Relaxed point defects in Se6Y4Na3S2Ag (P3m1)

Each is one defect in a periodic cell, named by the atoms that it adds and removes. Nearby atoms may have rearranged, and its site needn't be the most stable one. Unless it was free, the lattice is the bulk crystal's, which may come from another functional.

Na in place of one Se atom (Ag7Na22S14Se41Y28, charge +2, atomic moments summing to 0.4 μB), relaxed in r2SCAN:
112
Lattice="2.0521 10.6632 0 10.2606 3.5544 0 4.1043 0 -27.4953" pbc="T T T"
Se 6.198 3.545 -27.482
Se 10.183 3.535 -27.487
Se 14.31 3.594 -27.488
Se 8.238 7.154 -27.484
Se 10.235 10.743 -27.489
Y 6.121 1.204 -25.866
Y 8.207 4.778 -25.866
Y 6.143 8.304 -25.931
Y 12.307 11.837 -25.871
Y 12.255 4.723 -25.836
Y 14.397 8.293 -25.819
Y 10.238 8.357 -25.82
Se 8.198 2.384 -24.294
Se 14.321 5.922 -24.274
Se 6.159 5.959 -24.281
Se 10.252 5.966 -24.27
Se 8.169 9.495 -24.285
Se 12.326 9.475 -24.268
Se 14.363 13.024 -24.292
Na 6.151 3.559 -22.352
Na 10.246 3.56 -22.353
Na 6.135 10.667 -22.35
Na 10.252 10.679 -22.354
Na 8.192 7.132 -22.347
Na 12.297 7.117 -22.338
Na 14.361 10.682 -22.347
Se 6.146 1.193 -20.539
Se 4.096 4.748 -20.538
Se 12.301 4.747 -20.535
Se 8.2 4.751 -20.54
Se 6.146 8.304 -20.533
Se 10.249 8.306 -20.535
Se 12.303 11.858 -20.536
Y 4.097 2.376 -18.912
Y 8.198 2.379 -18.915
Y 6.149 5.93 -18.913
Y 10.251 5.932 -18.912
Y 8.198 9.488 -18.911
Y 12.305 9.485 -18.913
Y 14.357 13.041 -18.911
S 6.152 3.56 -17.458
S 10.253 3.559 -17.459
S 4.098 7.114 -17.46
S 8.2 7.117 -17.459
S 12.306 7.116 -17.46
S 6.148 10.671 -17.456
S 10.256 10.67 -17.461
Na 4.106 4.74 -15.721
Na 8.207 4.749 -15.721
Na 12.303 4.745 -15.719
Na 6.148 8.298 -15.719
Na 10.255 8.298 -15.72
Na 12.31 11.849 -15.722
Na 8.209 11.852 -15.725
S 4.106 2.369 -13.906
S 8.204 2.371 -13.905
S 6.157 5.923 -13.902
S 10.262 5.927 -13.9
S 4.107 9.482 -13.903
S 8.206 9.479 -13.902
S 12.315 9.474 -13.903
Y 6.156 3.554 -12.478
Y 10.261 3.551 -12.484
Y 4.106 7.109 -12.483
Y 8.21 7.109 -12.481
Y 12.319 7.106 -12.478
Y 6.16 10.665 -12.478
Y 10.265 10.663 -12.485
Se 2.053 1.177 -10.831
Se 4.107 4.742 -10.829
Se 8.214 4.734 -10.829
Se 6.161 8.291 -10.827
Se 10.264 8.29 -10.829
Se 8.218 11.844 -10.831
Se 12.317 11.843 -10.833
Na 4.109 2.368 -9.09
Na 6.171 5.922 -9.086
Na 10.267 5.914 -9.086
Na 4.109 9.468 -9.088
Na 8.218 9.476 -9.081
Na 12.311 9.479 -9.091
Na 10.278 13.024 -9.088
Se 2.061 3.542 -7.087
Se 6.168 3.536 -7.074
Se 10.273 3.502 -7.052
Se 4.089 7.122 -7.056
Se 8.231 7.1 -7.067
Se 6.174 10.653 -7.075
Se 10.308 10.675 -7.036
Y 2.03 1.143 -5.584
Y 4.104 4.776 -5.591
Y 8.262 11.815 -5.56
Y 8.244 4.743 -5.504
Y 6.179 8.255 -5.5
Y 10.264 8.293 -5.479
Y 12.335 11.833 -5.364
Se 6.137 5.796 -3.86
Se 10.386 5.932 -3.852
Se 2.083 5.816 -3.812
Se 4.223 9.519 -3.828
Se 8.155 9.517 -3.836
Se 10.199 13.075 -3.819
Ag 8.213 7.002 -2.686
Ag 10.419 3.507 -2.553
Ag 4.092 7.056 -2.553
Ag 10.262 10.74 -2.572
Na 4.074 2.391 -1.746
Ag 7.908 4.339 -1.632
Ag 10.591 8.125 -1.583
Ag 6.2 8.696 -1.595
Se 8.198 7.124 -0.056
Se 10.245 10.629 0.001

Na in place of one Y atom (Ag7Na22S14Se42Y27, charge -2), relaxed in r2SCAN:
112
Lattice="2.0521 10.6632 0 10.2606 3.5544 0 4.1043 0 -27.4953" pbc="T T T"
Se 4.101 0.005 -27.395
Se 6.153 3.557 -27.394
Se 10.257 3.559 -27.396
Se 8.206 7.114 -27.393
Se 12.308 7.113 -27.393
Se 10.257 10.668 -27.393
Se 14.361 10.667 -27.393
Y 6.154 1.186 -25.844
Y 8.207 4.742 -25.845
Y 12.311 4.741 -25.846
Y 6.156 8.296 -25.845
Y 10.258 8.296 -25.844
Y 14.363 8.296 -25.844
Y 12.311 11.851 -25.843
Se 4.103 2.369 -24.22
Se 8.206 2.369 -24.22
Se 6.156 5.925 -24.218
Se 10.261 5.925 -24.218
Se 8.208 9.479 -24.217
Se 12.311 9.479 -24.219
Se 14.367 13.034 -24.219
Na 6.157 3.549 -22.356
Na 10.259 3.558 -22.358
Na 8.205 7.108 -22.358
Na 12.311 7.113 -22.359
Na 6.154 10.664 -22.355
Na 10.259 10.665 -22.353
Na 14.365 10.665 -22.357
Se 6.153 1.184 -20.499
Se 4.105 4.738 -20.507
Se 8.207 4.74 -20.512
Se 12.313 4.739 -20.502
Se 6.152 8.298 -20.5
Se 10.256 8.295 -20.506
Se 12.315 11.854 -20.507
Y 4.104 2.372 -18.858
Y 8.208 2.371 -18.869
Y 6.158 5.923 -18.869
Y 10.259 5.92 -18.867
Y 8.209 9.476 -18.858
Y 12.313 9.479 -18.877
Y 14.361 13.032 -18.859
S 4.104 7.102 -17.453
S 12.308 7.114 -17.45
S 10.269 10.665 -17.451
S 6.164 3.557 -17.447
S 10.257 3.555 -17.447
S 8.208 7.102 -17.449
S 6.155 10.661 -17.436
Na 8.211 4.741 -15.591
Na 4.097 4.775 -15.587
Na 10.29 8.278 -15.584
Na 12.284 11.824 -15.586
Na 12.363 4.699 -15.521
Na 6.162 8.356 -15.527
Na 8.157 11.821 -15.533
S 8.188 2.371 -13.888
S 4.104 2.521 -13.95
S 6.173 5.938 -13.886
S 10.268 5.903 -13.887
S 3.979 9.4 -13.949
S 8.34 9.405 -13.945
S 12.309 9.475 -13.852
Y 6.127 3.51 -12.434
Y 10.314 3.546 -12.439
Y 12.348 7.06 -12.439
Y 4.127 7.157 -12.445
Y 8.188 7.156 -12.435
Na 6.163 10.657 -12.447
Y 10.208 10.654 -12.437
Se 1.972 1.221 -10.757
Se 4.092 4.727 -10.783
Se 8.216 4.736 -10.82
Se 6.162 8.195 -10.754
Se 10.262 8.307 -10.783
Se 12.326 11.837 -10.783
Se 8.284 11.897 -10.756
Na 4.094 2.307 -9.151
Na 4.158 9.499 -9.153
Na 8.158 9.512 -9.153
Na 8.236 2.385 -9.09
Na 6.165 5.886 -9.092
Na 10.234 5.937 -9.091
Na 12.313 9.474 -9.084
Se 2.054 3.557 -7.027
Se 6.158 3.558 -7.027
Se 10.258 3.554 -7.028
Se 4.101 7.105 -7.03
Se 8.213 7.107 -7.03
Se 6.157 10.66 -7.033
Se 10.264 10.659 -7.028
Y 2.054 1.184 -5.481
Y 4.107 4.739 -5.475
Y 8.21 4.739 -5.471
Y 6.157 8.29 -5.482
Y 10.263 8.292 -5.473
Y 8.211 11.846 -5.483
Y 12.316 11.846 -5.477
Se 4.109 2.365 -3.826
Se 2.058 5.922 -3.819
Se 6.159 5.923 -3.821
Se 10.266 5.919 -3.818
Se 4.11 9.476 -3.826
Se 8.211 9.477 -3.823
Se 10.263 13.027 -3.822
Ag 6.159 3.549 -2.438
Ag 10.268 3.539 -2.438
Ag 2.061 3.554 -2.437
Ag 4.109 7.107 -2.435
Ag 8.21 7.107 -2.435
Ag 6.157 10.659 -2.435
Ag 10.268 10.656 -2.435

Ag in place of one S atom (Ag8Na21S13Se42Y28, charge +1), loosely relaxed in r2SCAN:
112
Lattice="2.0521 10.6632 0 10.2606 3.5544 0 4.1043 0 -27.4953" pbc="T T T"
Se 4.101 0.005 -27.411
Se 6.152 3.556 -27.414
Se 10.258 3.561 -27.413
Se 8.203 7.114 -27.412
Se 12.307 7.114 -27.413
Se 10.257 10.668 -27.413
Se 14.36 10.667 -27.413
Y 6.155 1.186 -25.881
Y 8.205 4.742 -25.884
Y 12.313 4.744 -25.882
Y 6.152 8.297 -25.882
Y 10.257 8.297 -25.882
Y 14.363 8.296 -25.881
Y 12.311 11.852 -25.881
Se 4.107 2.369 -24.227
Se 8.206 2.37 -24.231
Se 6.157 5.926 -24.23
Se 10.26 5.924 -24.231
Se 8.203 9.476 -24.228
Se 12.31 9.479 -24.234
Se 14.363 13.041 -24.228
Na 6.175 3.558 -22.481
Na 10.242 3.57 -22.477
Na 8.205 7.095 -22.481
Na 12.318 7.106 -22.501
Na 6.156 10.664 -22.46
Na 10.245 10.655 -22.5
Na 14.362 10.68 -22.501
Se 8.204 4.742 -20.48
Se 12.336 4.72 -20.46
Se 4.113 4.813 -20.524
Se 6.154 8.331 -20.452
Se 10.318 8.254 -20.518
Se 12.25 11.825 -20.526
Se 6.123 1.174 -20.449
Y 4.1 2.519 -18.994
Y 8.332 9.403 -18.987
Y 14.234 12.962 -18.987
Y 8.168 2.373 -18.888
Y 10.281 5.88 -18.879
Y 6.18 5.967 -18.885
Y 12.313 9.487 -18.867
S 10.26 3.526 -17.415
S 6.134 3.566 -17.423
S 4.1 7.132 -17.42
S 8.231 7.121 -17.42
S 12.336 7.11 -17.424
S 10.244 10.649 -17.425
Ag 6.156 10.672 -17.186
Na 4.091 4.729 -15.637
Na 8.204 4.742 -15.637
Na 10.257 8.313 -15.634
Na 12.331 11.844 -15.638
Na 8.383 11.965 -15.553
Na 12.133 4.84 -15.549
Na 6.161 8.095 -15.549
S 4.102 2.371 -13.87
S 4.105 9.487 -13.87
S 8.203 9.482 -13.872
S 8.228 2.383 -13.835
S 6.156 5.902 -13.834
S 10.238 5.939 -13.835
S 12.31 9.482 -13.846
Y 6.155 3.549 -12.381
Y 10.266 3.561 -12.382
Y 4.101 7.113 -12.396
Y 8.204 7.116 -12.38
Y 12.314 7.113 -12.392
Y 6.158 10.666 -12.415
Y 10.258 10.66 -12.392
Se 2.061 1.186 -10.782
Se 4.103 4.741 -10.775
Se 8.207 4.737 -10.77
Se 6.151 8.299 -10.781
Se 10.264 8.296 -10.775
Se 8.207 11.846 -10.781
Se 12.313 11.849 -10.775
Na 4.101 2.369 -8.935
Na 6.158 5.928 -8.93
Na 10.261 5.92 -8.936
Na 4.108 9.485 -8.931
Na 8.2 9.483 -8.937
Na 12.315 9.48 -8.93
Na 10.261 13.026 -8.926
Se 2.051 3.554 -7.048
Se 6.155 3.555 -7.046
Se 10.261 3.557 -7.047
Se 4.104 7.11 -7.048
Se 8.209 7.111 -7.048
Se 6.158 10.665 -7.044
Se 10.258 10.659 -7.046
Y 2.051 1.184 -5.444
Y 4.105 4.739 -5.448
Y 8.209 4.738 -5.446
Y 6.157 8.292 -5.444
Y 10.261 8.29 -5.443
Y 8.211 11.849 -5.445
Y 12.313 11.848 -5.448
Se 4.106 2.368 -3.832
Se 2.056 5.923 -3.832
Se 6.157 5.92 -3.83
Se 10.261 5.92 -3.826
Se 4.107 9.475 -3.83
Se 8.211 9.479 -3.829
Se 10.264 13.031 -3.83
Ag 6.16 3.547 -2.447
Ag 10.268 3.541 -2.444
Ag 2.057 3.555 -2.448
Ag 4.107 7.104 -2.445
Ag 8.205 7.107 -2.447
Ag 6.156 10.661 -2.446
Ag 10.271 10.66 -2.447

Ag in place of one Se atom (Ag8Na21S14Se41Y28, charge +1), relaxed in r2SCAN:
112
Lattice="2.0521 10.6632 0 10.2606 3.5544 0 4.1043 0 -27.4953" pbc="T T T"
Se 6.122 3.559 -27.489
Se 10.294 3.634 -27.462
Se 12.346 7.187 -27.467
Se 14.424 10.822 -27.484
Se 8.174 7.208 -27.445
Se 10.241 10.763 -27.441
Y 8.231 4.823 -25.935
Y 10.263 8.38 -25.933
Y 14.37 8.37 -25.899
Y 12.327 11.921 -25.902
Y 6.25 1.28 -25.801
Y 12.278 4.846 -25.827
Y 6.194 8.271 -25.771
Se 4.122 2.436 -24.285
Se 8.24 2.462 -24.264
Se 6.173 5.943 -24.258
Se 10.24 6 -24.278
Se 12.331 9.544 -24.292
Se 8.209 9.562 -24.273
Se 14.399 13.115 -24.276
Na 10.288 3.598 -22.353
Na 12.327 7.157 -22.366
Na 10.295 10.694 -22.359
Na 14.37 10.697 -22.358
Na 6.177 3.579 -22.346
Na 8.231 7.133 -22.345
Na 6.171 10.708 -22.349
Se 6.177 1.2 -20.525
Se 4.12 4.757 -20.526
Se 8.228 4.756 -20.52
Se 12.33 4.76 -20.519
Se 6.176 8.308 -20.524
Se 10.278 8.311 -20.524
Se 12.33 11.867 -20.52
Y 4.127 2.383 -18.897
Y 8.223 2.381 -18.895
Y 6.172 5.933 -18.895
Y 10.278 5.937 -18.894
Y 8.226 9.492 -18.899
Y 12.333 9.488 -18.896
Y 14.387 13.042 -18.897
S 6.175 3.563 -17.439
S 10.281 3.561 -17.445
S 4.122 7.118 -17.443
S 8.226 7.12 -17.445
S 12.332 7.116 -17.443
S 6.176 10.673 -17.444
S 10.279 10.67 -17.444
Na 4.107 4.737 -15.665
Na 8.218 4.74 -15.667
Na 12.328 4.735 -15.667
Na 6.17 8.292 -15.673
Na 10.272 8.29 -15.669
Na 8.218 11.849 -15.667
Na 12.318 11.842 -15.667
S 4.106 2.36 -13.872
S 8.211 2.36 -13.877
S 6.158 5.913 -13.874
S 10.264 5.913 -13.875
S 4.105 9.468 -13.874
S 8.212 9.468 -13.876
S 12.314 9.469 -13.873
Y 6.162 3.541 -12.429
Y 10.261 3.542 -12.429
Y 4.108 7.097 -12.429
Y 8.212 7.096 -12.432
Y 12.314 7.098 -12.429
Y 6.161 10.649 -12.432
Y 10.263 10.652 -12.431
Se 2.057 1.171 -10.798
Se 4.107 4.723 -10.796
Se 8.212 4.726 -10.797
Se 6.161 8.279 -10.796
Se 10.261 8.279 -10.796
Se 8.213 11.83 -10.795
Se 12.316 11.831 -10.797
Na 4.106 2.345 -8.989
Na 6.162 5.906 -8.987
Na 10.256 5.908 -8.982
Na 4.109 9.465 -8.988
Na 8.208 9.459 -8.968
Na 12.304 9.457 -8.984
Na 10.268 13.006 -8.985
Se 10.261 3.528 -7.064
Se 4.113 7.079 -7.058
Se 2.045 3.525 -7.04
Se 6.161 3.514 -7.046
Se 8.211 7.09 -7.031
Se 6.18 10.64 -7.042
Se 10.261 10.621 -7.026
Y 2.071 1.14 -5.472
Y 4.108 4.706 -5.48
Y 8.204 4.714 -5.474
Y 12.325 11.816 -5.471
Y 10.26 8.239 -5.419
Y 6.133 8.283 -5.44
Y 8.244 11.823 -5.425
Se 4.127 2.342 -3.822
Se 10.267 5.813 -3.824
Se 2.075 5.881 -3.819
Se 6.144 5.894 -3.825
Se 8.203 9.44 -3.784
Se 4.065 9.473 -3.85
Se 10.331 13.035 -3.825
Ag 2.013 3.471 -2.558
Ag 10.272 10.654 -2.555
Ag 6.226 3.486 -2.524
Ag 8.262 6.996 -2.528
Ag 4.108 7.154 -2.507
Ag 6.068 10.589 -2.496
Ag 10.367 5.123 -0.674
Ag 11.128 13.471 -0.611

Ag in place of one Se atom (Ag8Na21S14Se41Y28, charge +3), loosely relaxed in r2SCAN:
112
Lattice="2.0521 10.6632 0 10.2606 3.5544 0 4.1043 0 -27.4953" pbc="T T T"
Se 6.112 3.424 -27.409
Se 10.323 3.559 -27.41
Se 12.322 7.013 -27.427
Se 8.163 7.129 -27.413
Se 14.428 10.608 -27.412
Se 10.196 10.663 -27.414
Y 8.21 4.709 -25.879
Y 12.355 11.8 -25.903
Y 10.248 8.317 -25.844
Y 14.331 8.251 -25.781
Y 12.107 4.805 -25.658
Y 6.154 8.016 -25.664
Y 6.365 1.239 -25.638
Se 4.102 2.26 -24.302
Se 8.15 9.462 -24.279
Se 14.422 13.019 -24.318
Se 8.315 2.386 -24.185
Se 6.17 5.786 -24.153
Se 10.171 5.953 -24.177
Se 12.303 9.462 -24.234
Na 6.171 3.504 -22.184
Na 10.268 3.527 -22.19
Na 8.199 7.078 -22.182
Na 12.314 7.101 -22.212
Na 6.156 10.625 -22.221
Na 10.292 10.618 -22.213
Na 14.343 10.629 -22.217
Se 6.163 1.147 -20.488
Se 4.107 4.706 -20.484
Se 8.212 4.705 -20.473
Se 12.313 4.711 -20.49
Se 6.15 8.261 -20.487
Se 10.259 8.264 -20.48
Se 12.318 11.819 -20.479
Y 4.104 2.331 -18.844
Y 8.21 2.336 -18.834
Y 6.159 5.891 -18.837
Y 10.262 5.89 -18.837
Y 8.205 9.443 -18.841
Y 12.314 9.444 -18.836
Y 14.371 13.002 -18.839
S 6.154 3.517 -17.412
S 10.268 3.52 -17.411
S 4.106 7.074 -17.414
S 8.212 7.076 -17.409
S 12.317 7.074 -17.413
S 6.159 10.63 -17.41
S 10.261 10.627 -17.413
Na 4.102 4.704 -15.644
Na 8.21 4.704 -15.644
Na 12.313 4.706 -15.642
Na 6.157 8.254 -15.643
Na 10.26 8.262 -15.641
Na 8.208 11.812 -15.645
Na 12.312 11.815 -15.647
S 4.102 2.335 -13.877
S 8.207 2.334 -13.878
S 6.155 5.891 -13.877
S 10.257 5.892 -13.877
S 4.102 9.444 -13.878
S 8.205 9.442 -13.877
S 12.31 9.446 -13.875
Y 6.155 3.521 -12.45
Y 10.261 3.522 -12.45
Y 4.103 7.075 -12.446
Y 8.207 7.075 -12.443
Y 12.312 7.074 -12.447
Y 6.157 10.628 -12.447
Y 10.257 10.627 -12.447
Se 2.053 1.146 -10.803
Se 4.103 4.703 -10.802
Se 8.21 4.7 -10.804
Se 6.153 8.258 -10.801
Se 10.262 8.256 -10.803
Se 8.21 11.815 -10.801
Se 12.308 11.817 -10.801
Na 4.105 2.336 -9.072
Na 6.157 5.882 -9.081
Na 10.264 5.877 -9.079
Na 4.097 9.445 -9.072
Na 8.209 9.448 -9.079
Na 12.307 9.45 -9.08
Na 10.255 13.006 -9.062
Se 2.064 3.509 -7.079
Se 8.208 7.049 -7.088
Se 4.079 7.077 -7.063
Se 6.173 3.528 -7.028
Se 10.259 3.526 -7
Se 6.152 10.652 -7.048
Se 10.258 10.651 -7.037
Y 6.157 8.255 -5.573
Y 10.265 8.251 -5.574
Y 2.048 1.175 -5.475
Y 4.115 4.706 -5.52
Y 8.214 4.71 -5.461
Y 8.194 11.824 -5.478
Y 12.314 11.808 -5.467
Se 8.211 9.398 -3.869
Se 4.082 2.341 -3.814
Se 2.048 5.854 -3.845
Se 6.18 5.909 -3.846
Se 10.266 6.002 -3.822
Se 4.176 9.409 -3.792
Se 10.216 12.93 -3.739
Ag 10.262 3.573 -3.048
Ag 6.12 3.571 -2.479
Ag 4.091 6.999 -2.476
Ag 10.24 10.446 -2.464
Ag 6.252 10.645 -2.474
Ag 3.293 4.214 -2.023
Ag 6.917 7.811 -2.036
Ag 10.254 7.572 -1.666

Ag in place of one Se atom (Ag8Na21S14Se41Y28, charge -1), loosely relaxed in r2SCAN:
112
Lattice="2.0521 10.6632 0 10.2606 3.5544 0 4.1043 0 -27.4953" pbc="T T T"
Se 10.238 3.541 -27.423
Se 14.329 3.563 -27.401
Se 12.276 7.118 -27.389
Se 8.197 7.151 -27.403
Se 10.263 10.691 -27.406
Se 14.35 10.697 -27.387
Y 6.132 1.239 -25.931
Y 8.157 4.743 -25.939
Y 12.282 4.745 -25.861
Y 6.149 8.316 -25.853
Y 14.376 8.294 -25.921
Y 10.241 8.313 -25.847
Y 12.307 11.855 -25.838
Se 4.094 2.384 -24.248
Se 8.178 2.392 -24.246
Se 6.147 5.924 -24.242
Se 10.222 5.922 -24.235
Se 8.197 9.521 -24.227
Se 12.313 9.477 -24.219
Se 14.355 13.048 -24.197
Na 6.141 3.564 -22.436
Na 10.232 3.567 -22.426
Na 8.197 7.117 -22.44
Na 12.301 7.112 -22.441
Na 6.158 10.687 -22.427
Na 10.249 10.679 -22.431
Na 14.361 10.659 -22.424
Se 6.153 1.196 -20.487
Se 4.1 4.745 -20.488
Se 8.201 4.744 -20.488
Se 12.307 4.743 -20.491
Se 6.152 8.3 -20.49
Se 10.258 8.297 -20.492
Se 12.307 11.854 -20.49
Y 4.101 2.374 -18.888
Y 8.209 2.372 -18.886
Y 6.152 5.928 -18.887
Y 10.259 5.928 -18.887
Y 8.209 9.481 -18.891
Y 12.308 9.482 -18.891
Y 14.36 13.035 -18.89
S 6.157 3.557 -17.417
S 10.261 3.557 -17.416
S 4.102 7.11 -17.419
S 8.206 7.111 -17.418
S 12.314 7.113 -17.417
S 6.156 10.663 -17.421
S 10.26 10.664 -17.417
Na 4.106 4.738 -15.663
Na 8.206 4.745 -15.662
Na 12.319 4.737 -15.668
Na 6.16 8.294 -15.668
Na 10.265 8.292 -15.669
Na 12.311 11.846 -15.668
Na 8.212 11.85 -15.667
S 4.109 2.365 -13.868
S 8.215 2.366 -13.867
S 6.162 5.923 -13.865
S 10.267 5.923 -13.87
S 4.11 9.477 -13.872
S 8.215 9.477 -13.869
S 12.315 9.475 -13.868
Y 6.162 3.547 -12.417
Y 10.269 3.55 -12.417
Y 4.109 7.106 -12.416
Y 8.213 7.106 -12.416
Y 12.318 7.104 -12.417
Y 6.161 10.658 -12.416
Y 10.267 10.661 -12.412
Se 2.062 1.18 -10.799
Se 4.113 4.729 -10.802
Se 8.216 4.734 -10.8
Se 6.161 8.289 -10.793
Se 10.266 8.286 -10.803
Se 8.213 11.839 -10.796
Se 12.323 11.845 -10.794
Na 4.108 2.351 -8.908
Na 6.172 5.897 -8.908
Na 10.262 5.928 -8.921
Na 12.343 9.444 -8.937
Na 4.11 9.484 -8.898
Na 8.204 9.469 -8.911
Na 10.272 13.042 -8.915
Se 2.064 3.531 -7.07
Se 6.118 3.536 -7.064
Se 8.232 7.117 -7.054
Se 10.326 10.617 -7.118
Se 10.304 3.621 -7.05
Se 4.131 7.035 -7.05
Se 6.131 10.67 -7.013
Y 12.368 11.844 -5.554
Y 8.186 4.704 -5.511
Y 6.154 8.273 -5.49
Y 8.283 11.791 -5.518
Y 10.36 8.226 -5.362
Y 2.095 1.292 -5.281
Y 4.029 4.621 -5.314
Se 8.218 9.434 -3.891
Se 10.321 13.006 -3.9
Se 6.092 5.903 -3.839
Se 10.061 5.881 -3.786
Se 1.96 6.124 -3.8
Se 4.128 9.502 -3.827
Ag 4.354 2.281 -3.512
Ag 2.128 3.531 -2.807
Ag 4.082 7.129 -2.45
Ag 10.258 3.532 -2.443
Ag 6.535 3.686 -2.412
Ag 8.041 7.134 -2.414
Ag 6.209 10.401 -2.409
Ag 10.06 10.727 -2.407
Se 2.024 3.575 -0.062

Ag in place of one Se atom (Ag8Na21S14Se41Y28, charge +2, atomic moments summing to 0.4 μB), relaxed in r2SCAN:
112
Lattice="2.0521 10.6632 0 10.2606 3.5544 0 4.1043 0 -27.4953" pbc="T T T"
Se 6.114 3.468 -27.481
Se 10.245 3.532 -27.475
Se 12.342 7.04 -27.49
Se 8.21 7.084 -27.48
Se 10.226 10.595 -27.479
Se 14.385 10.623 -27.459
Y 8.196 4.7 -25.876
Y 12.211 4.74 -25.859
Y 10.269 8.27 -25.856
Y 12.316 11.795 -25.935
Y 6.243 1.169 -25.845
Y 6.153 8.143 -25.849
Y 14.35 8.272 -25.837
Se 4.1 2.277 -24.354
Se 14.393 13.012 -24.363
Se 8.213 2.328 -24.285
Se 10.249 5.882 -24.267
Se 8.166 9.45 -24.325
Se 12.307 9.457 -24.261
Se 6.165 5.884 -24.247
Na 6.159 3.508 -22.307
Na 10.265 3.52 -22.31
Na 8.199 7.084 -22.3
Na 12.318 7.08 -22.309
Na 6.137 10.633 -22.319
Na 10.264 10.628 -22.316
Na 14.354 10.636 -22.311
Se 6.152 1.154 -20.526
Se 4.104 4.706 -20.526
Se 8.205 4.71 -20.524
Se 12.306 4.71 -20.522
Se 6.151 8.266 -20.523
Se 10.254 8.264 -20.525
Se 12.311 11.823 -20.522
Y 4.102 2.334 -18.884
Y 8.203 2.34 -18.885
Y 6.154 5.893 -18.884
Y 10.256 5.893 -18.882
Y 8.203 9.45 -18.885
Y 12.309 9.447 -18.887
Y 14.366 13.002 -18.881
S 6.153 3.521 -17.441
S 10.26 3.522 -17.442
S 4.101 7.076 -17.444
S 8.206 7.079 -17.441
S 12.313 7.077 -17.444
S 6.156 10.631 -17.436
S 10.26 10.632 -17.444
Na 4.101 4.705 -15.654
Na 8.202 4.706 -15.654
Na 12.316 4.703 -15.653
Na 6.162 8.255 -15.653
Na 10.268 8.266 -15.655
Na 8.209 11.811 -15.654
Na 12.308 11.817 -15.655
S 4.105 2.333 -13.865
S 8.209 2.332 -13.864
S 6.158 5.887 -13.863
S 10.262 5.888 -13.865
S 4.107 9.441 -13.865
S 8.212 9.439 -13.865
S 12.315 9.442 -13.864
Y 6.157 3.516 -12.425
Y 10.264 3.516 -12.428
Y 4.107 7.07 -12.424
Y 8.211 7.07 -12.424
Y 12.316 7.071 -12.425
Y 6.162 10.625 -12.427
Y 10.263 10.625 -12.425
Se 2.058 1.144 -10.788
Se 4.106 4.699 -10.781
Se 8.214 4.694 -10.788
Se 6.159 8.254 -10.783
Se 10.262 8.252 -10.786
Se 8.214 11.81 -10.783
Se 12.316 11.809 -10.783
Na 4.107 2.326 -8.994
Na 6.171 5.873 -9.008
Na 10.261 5.874 -9.007
Na 8.209 9.445 -8.994
Na 12.298 9.433 -9.005
Na 4.109 9.45 -9.003
Na 10.271 12.983 -8.989
Se 2.048 3.506 -7.037
Se 6.183 3.493 -6.989
Se 10.264 3.517 -7.005
Se 4.103 7.078 -7.037
Se 8.198 7.052 -7.021
Se 10.244 10.611 -6.974
Se 6.18 10.65 -6.982
Y 4.129 4.701 -5.495
Y 6.136 8.273 -5.47
Y 2.048 1.158 -5.433
Y 8.225 4.689 -5.407
Y 10.25 8.202 -5.449
Y 8.232 11.819 -5.355
Y 12.315 11.79 -5.449
Se 4.095 2.387 -3.776
Se 2.06 5.803 -3.817
Se 10.266 5.841 -3.769
Se 6.176 5.93 -3.802
Se 8.191 9.379 -3.778
Se 4.034 9.485 -3.754
Se 10.374 12.977 -3.701
Ag 6.305 3.555 -2.551
Ag 3.997 7.103 -2.559
Ag 6.122 10.693 -2.553
Ag 10.266 10.464 -2.511
Ag 10.247 3.667 -1.927
Ag 3.641 4.322 -1.836
Ag 6.632 7.956 -1.839
Ag 10.261 7.505 -1.73
